Relaxed structures: P63/mmc NbSe2(0001) on Fm-3m Cu(110)

6 cells of NbSe2(0001) on 7 of Cu(110), with [11-20] along [001]; the film is strained by +3.0% and −1.9% in the plane and −0.1% along its normal. The learned potential PET-MAD placed the film on the substrate, for up to three pairs of terminations. DFT then relaxed up to 6 Å on each side of the interface, with the rest of the substrate held and the rest of the film rigid, and the same atoms of each slab alone.

The interface (70 Cu, 12 Nb and 24 Se atoms), relaxed in r2SCAN+rVV10:
106
Lattice="0 3.5694 0 -17.6675 0 0 0 0 35.84" pbc="T T F"
Cu -16.402 1.783 6.56
Cu -13.878 1.783 6.56
Cu -11.354 1.783 6.56
Cu -8.83 1.783 6.56
Cu -6.306 1.783 6.56
Cu -3.782 1.783 6.56
Cu -1.258 1.783 6.56
Cu -17.663 3.568 7.696
Cu -15.14 3.568 7.696
Cu -12.616 3.568 7.696
Cu -10.092 3.568 7.696
Cu -7.568 3.568 7.696
Cu -5.044 3.568 7.696
Cu -2.52 3.568 7.696
Cu -16.401 1.785 8.993
Cu -13.877 1.785 8.993
Cu -11.353 1.785 8.993
Cu -8.829 1.785 8.993
Cu -6.305 1.785 8.993
Cu -3.781 1.785 8.993
Cu -1.257 1.785 8.993
Cu -15.142 0 10.228
Cu -12.618 0 10.228
Cu -10.094 0 10.228
Cu -7.57 0 10.228
Cu -5.046 0 10.228
Cu -2.523 0 10.228
Cu 0.001 0 10.228
Cu -16.406 1.785 11.466
Cu -13.882 1.785 11.466
Cu -11.358 1.785 11.466
Cu -8.834 1.785 11.466
Cu -6.31 1.785 11.466
Cu -3.786 1.785 11.466
Cu -1.262 1.785 11.466
Cu -15.145 0.004 12.73
Cu -10.098 0.001 12.737
Cu -2.525 0.003 12.726
Cu -12.62 3.565 12.729
Cu -7.578 3.568 12.732
Cu -5.052 3.568 12.721
Cu 0 3.566 12.731
Cu -16.408 1.786 13.965
Cu -13.886 1.784 13.962
Cu -11.36 1.785 13.971
Cu -8.841 1.781 13.976
Cu -6.318 1.785 13.957
Cu -3.788 1.786 13.951
Cu -1.263 1.784 13.962
Cu -12.625 0.011 15.234
Cu -5.054 0.008 15.212
Cu -0.005 0.012 15.239
Cu -15.15 3.558 15.239
Cu -7.582 3.565 15.245
Cu -2.528 3.559 15.226
Cu -10.1 3.56 15.263
Cu -16.411 1.781 16.482
Cu -13.879 1.791 16.474
Cu -11.346 1.779 16.487
Cu -8.84 1.778 16.501
Cu -6.331 1.789 16.459
Cu -3.805 1.78 16.454
Cu -1.277 1.79 16.474
Cu -5.082 3.541 17.647
Cu -15.127 0.032 17.689
Cu -7.575 0.02 17.727
Cu -2.562 0.035 17.669
Cu -0.011 3.535 17.68
Cu -12.603 3.556 17.681
Cu -10.097 3.551 17.769
Se -8.813 0.922 19.708
Se -11.794 2.745 19.778
Se -5.824 2.735 19.773
Se -14.733 0.921 19.856
Se -2.874 0.923 19.852
Se -17.64 2.742 19.904
Nb -6.836 0.937 21.416
Nb -9.763 2.725 21.401
Nb -12.713 0.94 21.472
Nb -15.644 2.723 21.543
Nb -3.869 2.721 21.496
Nb -0.939 0.941 21.56
Se -8.822 0.936 23.034
Se -14.666 0.935 23.149
Se -2.958 0.936 23.148
Se -11.723 2.728 23.071
Se -5.904 2.724 23.06
Se -17.639 2.728 23.176
Se -16.723 0.933 26.103
Se -10.834 0.933 26.103
Se -4.944 0.933 26.103
Se -13.778 2.717 26.103
Se -7.889 2.717 26.103
Se -2 2.717 26.103
Nb -12.816 0.934 27.745
Nb -6.927 0.934 27.745
Nb -1.038 0.934 27.745
Nb -15.761 2.719 27.745
Nb -9.872 2.719 27.745
Nb -3.983 2.719 27.745
Se -16.722 0.933 29.405
Se -10.832 0.933 29.405
Se -4.943 0.933 29.405
Se -13.777 2.718 29.405
Se -7.888 2.718 29.405
Se -1.999 2.718 29.405

The strained slab of P63/mmc NbSe2(0001) alone (12 Nb and 24 Se atoms), relaxed in r2SCAN+rVV10:
36
Lattice="0 3.5694 0 -17.6675 0 0 0 0 23.04" pbc="T T F"
Se -14.71 0.935 6.748
Se -8.82 0.935 6.748
Se -2.931 0.935 6.748
Se -17.654 2.72 6.748
Se -11.765 2.72 6.748
Se -5.876 2.72 6.748
Nb -12.725 0.935 8.41
Nb -6.836 0.935 8.41
Nb -0.947 0.935 8.41
Nb -15.669 2.72 8.41
Nb -9.78 2.72 8.41
Nb -3.891 2.72 8.41
Se -14.711 0.936 10.049
Se -8.822 0.936 10.049
Se -2.932 0.936 10.049
Se -17.655 2.72 10.049
Se -11.766 2.72 10.049
Se -5.877 2.72 10.049
Se -16.692 0.923 12.989
Se -10.803 0.923 12.989
Se -4.913 0.923 12.989
Se -13.747 2.708 12.989
Se -7.858 2.708 12.989
Se -1.969 2.708 12.989
Nb -12.785 0.925 14.631
Nb -6.896 0.925 14.631
Nb -1.007 0.925 14.631
Nb -15.73 2.709 14.631
Nb -9.841 2.709 14.631
Nb -3.951 2.709 14.631
Se -16.691 0.923 16.292
Se -10.801 0.923 16.292
Se -4.912 0.923 16.292
Se -13.746 2.708 16.292
Se -7.857 2.708 16.292
Se -1.968 2.708 16.292
